Relaxed structures from a DFT study of SiIOC(CH3)(CHC(CH3)(O)) adsorbed on Si-terminated IrSi(011) (axes b < a < c)

They can include metastable forms and reference structures, such as a clean host or a free molecule. Learned potentials proposed many of the starting structures, and made any amorphous part.

A slab (C5H7IIr48O2Si49), relaxed in rev-vdW-DF2 with the first 48 atoms held:
112
Lattice="13.176 0 0 -5.5698 11.9409 0 0 0 25" pbc="T T F"
Si 6.923 2.416 6
Si -0.296 2.818 6
Si 2.237 5.401 6
Si 8.194 5.803 6
Si -2.449 8.386 6
Si 3.507 8.788 6
Si 6.04 11.371 6
Si -1.179 11.774 6
Ir 0.398 0.6 6.788
Ir 4.62 2.107 6.788
Ir 8.888 3.585 6.788
Ir -0.066 5.092 6.788
Ir 4.201 6.571 6.788
Ir 8.423 8.078 6.788
Ir -0.485 9.556 6.788
Ir 3.737 11.063 6.788
Ir 6.696 0.194 7.05
Ir 10.963 1.672 7.05
Ir 2.009 3.179 7.05
Ir 6.277 4.657 7.05
Ir -2.677 6.164 7.05
Ir 1.59 7.643 7.05
Ir 5.812 9.15 7.05
Ir -3.096 10.628 7.05
Si 2.703 0.961 7.837
Si 8.66 1.364 7.837
Si 11.193 3.947 7.837
Si 3.973 4.349 7.837
Si 6.506 6.932 7.837
Si -0.713 7.334 7.837
Si 1.82 9.917 7.837
Si 7.777 10.319 7.837
Si 12.434 0.724 8.916
Si 5.215 1.126 8.916
Si 7.747 3.709 8.916
Si 0.528 4.111 8.916
Si 3.061 6.694 8.916
Si 9.018 7.096 8.916
Si -1.625 9.68 8.916
Si 4.331 10.082 8.916
Ir 10.131 0.415 9.704
Ir 1.222 1.894 9.704
Ir 5.444 3.401 9.704
Ir 9.712 4.879 9.704
Ir 0.758 6.386 9.704
Ir 5.025 7.864 9.704
Ir -3.929 9.371 9.704
Ir 0.339 10.849 9.704
Ir 7.507 1.485 9.89
Ir -1.38 2.973 9.918
Ir 2.833 4.487 9.9
Ir 7.119 5.966 9.91
Ir -1.855 7.474 9.905
Ir 2.424 8.94 9.912
Ir -2.252 11.934 9.91
Ir 6.664 10.48 9.957
Si 3.512 2.273 10.739
Si 9.478 2.669 10.678
Si -1.194 5.266 10.73
Si 4.818 5.637 10.724
Si 0.13 8.617 10.748
Si 2.624 11.223 10.729
Si -4.525 11.61 10.704
Si 7.307 8.239 10.752
Si 0.125 2.098 11.833
Si 6.112 2.456 11.876
Si 8.627 5.068 11.923
Si 1.433 5.475 11.883
Si 3.895 8.085 11.888
Si -3.251 8.439 11.888
Si -0.815 11.069 11.891
Si 5.193 11.398 11.873
Ir 6.833 0.245 12.542
Ir 10.999 1.791 12.55
Ir 6.29 4.796 12.537
Ir 2.152 3.259 12.557
Ir -2.532 6.222 12.58
Ir 1.582 7.797 12.605
Ir 5.943 9.199 12.612
Ir -3.151 10.795 12.57
Ir 8.365 2.808 12.7
Ir -0.514 4.28 12.743
Ir 4.169 1.321 12.803
Ir 3.675 5.829 12.782
Ir 7.994 7.269 12.8
Ir -1.025 8.834 12.796
Ir 3.293 10.275 12.764
Ir 7.426 11.758 12.895
Si 4.408 3.605 13.409
Si -0.303 6.561 13.414
Si 5.65 6.982 13.398
Si 0.956 9.998 13.415
Si 1.851 1.046 13.458
Si 8.198 9.537 13.46
Si 9.044 0.624 13.607
Si 10.348 3.96 13.58
Si 11.897 1.095 14.572
O 10.244 3.828 15.263
C 9.385 0.797 15.536
H 7.982 5.204 15.55
O 10.826 0.838 15.796
C 9.064 3.38 15.83
C 8.707 2.076 15.945
I 0.656 2 16.005
H 3.757 10.62 15.991
H 2.189 11.451 16.17
C 3.274 11.551 16.324
H 7.732 1.918 16.416
C 8.235 4.503 16.366
H 7.307 4.144 16.828
H 8.816 5.071 17.11
H 3.468 11.691 17.399

A slab (C5H7IIr48O2Si49), relaxed in rev-vdW-DF2 with the first 48 atoms held:
112
Lattice="13.176 0 0 -5.5698 11.9409 0 0 0 25" pbc="T T F"
Si 6.923 2.416 6
Si -0.296 2.818 6
Si 2.237 5.401 6
Si 8.194 5.803 6
Si -2.449 8.386 6
Si 3.507 8.788 6
Si 6.04 11.371 6
Si -1.179 11.774 6
Ir 0.398 0.6 6.788
Ir 4.62 2.107 6.788
Ir 8.888 3.585 6.788
Ir -0.066 5.092 6.788
Ir 4.201 6.571 6.788
Ir 8.423 8.078 6.788
Ir -0.485 9.556 6.788
Ir 3.737 11.063 6.788
Ir 6.696 0.194 7.05
Ir 10.963 1.672 7.05
Ir 2.009 3.179 7.05
Ir 6.277 4.657 7.05
Ir -2.677 6.164 7.05
Ir 1.59 7.643 7.05
Ir 5.812 9.15 7.05
Ir -3.096 10.628 7.05
Si 2.703 0.961 7.837
Si 8.66 1.364 7.837
Si 11.193 3.947 7.837
Si 3.973 4.349 7.837
Si 6.506 6.932 7.837
Si -0.713 7.334 7.837
Si 1.82 9.917 7.837
Si 7.777 10.319 7.837
Si 12.434 0.724 8.916
Si 5.215 1.126 8.916
Si 7.747 3.709 8.916
Si 0.528 4.111 8.916
Si 3.061 6.694 8.916
Si 9.018 7.096 8.916
Si -1.625 9.68 8.916
Si 4.331 10.082 8.916
Ir 10.131 0.415 9.704
Ir 1.222 1.894 9.704
Ir 5.444 3.401 9.704
Ir 9.712 4.879 9.704
Ir 0.758 6.386 9.704
Ir 5.025 7.864 9.704
Ir -3.929 9.371 9.704
Ir 0.339 10.849 9.704
Ir 7.525 1.502 9.918
Ir 2.83 4.487 9.887
Ir 7.11 5.958 9.91
Ir -1.862 7.483 9.869
Ir 2.424 8.942 9.909
Ir 6.636 10.466 9.906
Ir -2.259 11.93 9.914
Ir -1.378 2.974 9.979
Si -1.173 5.283 10.646
Si 3.52 2.271 10.727
Si 4.805 5.634 10.725
Si 7.309 8.244 10.722
Si 0.134 8.604 10.732
Si 2.63 11.23 10.737
Si -4.545 11.586 10.732
Si 9.507 2.642 10.754
Si 0.098 2.058 11.838
Si 6.133 2.458 11.888
Si 8.58 5.075 11.877
Si 1.363 5.448 11.933
Si 3.868 8.085 11.883
Si -3.26 8.446 11.862
Si -0.79 11.057 11.897
Si 5.239 11.489 11.902
Ir -2.522 6.212 12.398
Ir 2.153 3.24 12.511
Ir 6.832 0.247 12.596
Ir 6.271 4.799 12.557
Ir 1.555 7.756 12.572
Ir 5.944 9.218 12.553
Ir -3.1 10.768 12.592
Ir 4.175 1.306 12.788
Ir 8.384 2.858 12.781
Ir -0.559 4.217 12.756
Ir 3.653 5.833 12.776
Ir 7.982 7.274 12.768
Ir -1.03 8.784 12.761
Ir 3.297 10.28 12.779
Ir 7.487 11.793 12.778
Ir 11.019 1.821 12.893
Si 4.384 3.595 13.393
Si 5.636 6.998 13.373
Si 8.202 9.549 13.415
Si 0.955 9.938 13.403
Si 9.076 0.606 13.463
Si 1.863 1.024 13.461
Si 10.228 4.188 13.643
Si -0.394 6.525 13.618
Si -0.88 2.828 14.659
O -0.513 6.414 15.294
C 10.369 4.302 15.618
H -1.796 8.747 15.628
C -1.708 6.64 15.945
I 0.984 1.609 16.029
H 9.096 2.575 15.968
O -1.616 3.513 15.979
H 8.24 4.138 16.012
C 10.486 5.724 16.081
C 9.175 3.624 16.284
C -1.811 8.033 16.476
H 9.607 6.083 16.624
H -2.732 8.188 17.052
H -0.94 8.271 17.106
H 9.296 3.655 17.379
